Relaxed crystal structures

KAgCl2F (P4/mmm), relaxed in r2SCAN:
{"group": "P4/mmm", "cell": {"a": 5.092, "c": 4.283}, "sites": [["K", "1a", 0, 0, 0], ["Ag", "1d", 0.5, 0.5, 0.5], ["Cl", "2e", 0, 0.5, 0.5], ["F", "1c", 0.5, 0.5, 0]]}

AgCl2 (Pnnm), relaxed in r2SCAN:
{"group": "Pnnm", "cell": {"a": 6.895, "b": 6.132, "c": 3.625}, "sites": [["Ag", "2a", 0, 0, 0], ["Cl", "4g", 0.3592, 0.2772, 0]]}

AgClF (Cmmm), relaxed in r2SCAN:
{"group": "Cmmm", "cell": {"a": 7.413, "b": 8.87, "c": 3.501}, "sites": [["Ag", "2a", 0, 0, 0], ["Ag", "2c", 0.5, 0, 0.5], ["Cl", "4i", 0, 0.3039, 0], ["F", "4h", 0.1773, 0, 0.5]]}

Ag3Cl2F4 (C2/m), relaxed in r2SCAN:
{"group": "C2/m", "cell": {"a": 16.381, "b": 3.424, "c": 6.232, "beta": 110.04}, "sites": [["Ag", "2a", 0, 0, 0], ["Ag", "4i", 0.6651, 0, 0.7587], ["Cl", "4i", 0.1482, 0, 0.476], ["F", "4i", 0.5235, 0, 0.8277], ["F", "4i", 0.1759, 0, -0.0171]]}

KAg4F3 (P-3m1), relaxed in r2SCAN:
{"group": "P-3m1", "cell": {"a": 6.092, "c": 9.146}, "sites": [["K", "2d", "1/3", "2/3", -0.0008], ["Ag", "2d", "1/3", "2/3", 0.616], ["Ag", "6i", 0.1616, 0.8384, 0.3802], ["F", "6i", 0.4981, 0.5019, 0.207]]}

Ag4Cl5F3 (Pm), relaxed in r2SCAN:
{"group": "Pm", "cell": {"a": 15.878, "b": 3.508, "c": 5.989, "beta": 130.38}, "sites": [["Ag", "1b", 0, 0.5, 0], ["Ag", "1a", 0.2308, 0, -0.0158], ["Ag", "1b", 0.4631, 0.5, -0.0312], ["Ag", "1a", 0.705, 0, -0.0134], ["F", "1b", 0.1506, 0.5, -0.0081], ["F", "1b", 0.31, 0.5, -0.0256], ["F", "1b", 0.6277, 0.5, 0.0038], ["Cl", "1b", 0.8048, 0.5, -0.0411], ["Cl", "1a", 0.0882, 0, 0.3779], ["Cl", "1a", 0.9049, 0, 0.624], ["Cl", "1a", 0.55, 0, 0.3426], ["Cl", "1a", 0.3785, 0, 0.5931]]}

Ag4Cl5F3 (Pm), relaxed in PBEsol:
{"group": "Pm", "cell": {"a": 15.713, "b": 3.561, "c": 5.802, "beta": 132.16}, "sites": [["Ag", "1b", 0, 0.5, 0], ["Ag", "1a", 0.2324, 0, -0.0146], ["Ag", "1b", 0.4667, 0.5, -0.0322], ["Ag", "1a", 0.7119, 0, -0.0155], ["F", "1b", 0.15, 0.5, -0.0131], ["F", "1b", 0.3121, 0.5, -0.017], ["F", "1b", 0.6356, 0.5, -0.0031], ["Cl", "1b", 0.8122, 0.5, -0.0349], ["Cl", "1a", 0.0947, 0, 0.3929], ["Cl", "1a", 0.8977, 0, 0.614], ["Cl", "1a", 0.5551, 0, 0.3489], ["Cl", "1a", 0.3771, 0, 0.5808]]}

AgClF (Cmmm), relaxed in r2SCANh:
{"group": "Cmmm", "cell": {"a": 7.664, "b": 9.314, "c": 3.39}, "sites": [["Ag", "2a", 0, 0, 0], ["Ag", "2c", 0.5, 0, 0.5], ["Cl", "4i", 0, 0.3114, 0], ["F", "4h", 0.1697, 0, 0.5]]}

KAg6F3 (R-3m), no spin, relaxed in r2SCAN:
{"group": "R-3m", "cell": {"a": 5.99, "c": 34.692}, "sites": [["K", "6c", 0, 0, 0.1669], ["Ag", "3a", 0, 0, 0], ["Ag", "9e", 0.5, 0, 0], ["Ag", "6c", 0, 0, 0.2688], ["Ag", "18h", 0.1726, 0.8274, 0.0655], ["F", "18h", 0.8354, 0.1646, 0.1116]]}

KAg6F3 (R-3m), relaxed in r2SCAN:
{"group": "R-3m", "cell": {"a": 5.99, "c": 34.692}, "sites": [["K", "6c", 0, 0, 0.1669], ["Ag", "3a", 0, 0, 0], ["Ag", "9e", 0.5, 0, 0], ["Ag", "6c", 0, 0, 0.2688], ["Ag", "18h", 0.1726, 0.8274, 0.0655], ["F", "18h", 0.8354, 0.1646, 0.1116]]}

Ag3F (R-3m), no spin, relaxed in r2SCAN:
{"group": "R-3m", "cell": {"a": 2.958, "c": 24.336}, "sites": [["F", "3a", 0, 0, 0], ["Ag", "3b", 0, 0, 0.5], ["Ag", "6c", 0, 0, 0.2606]]}
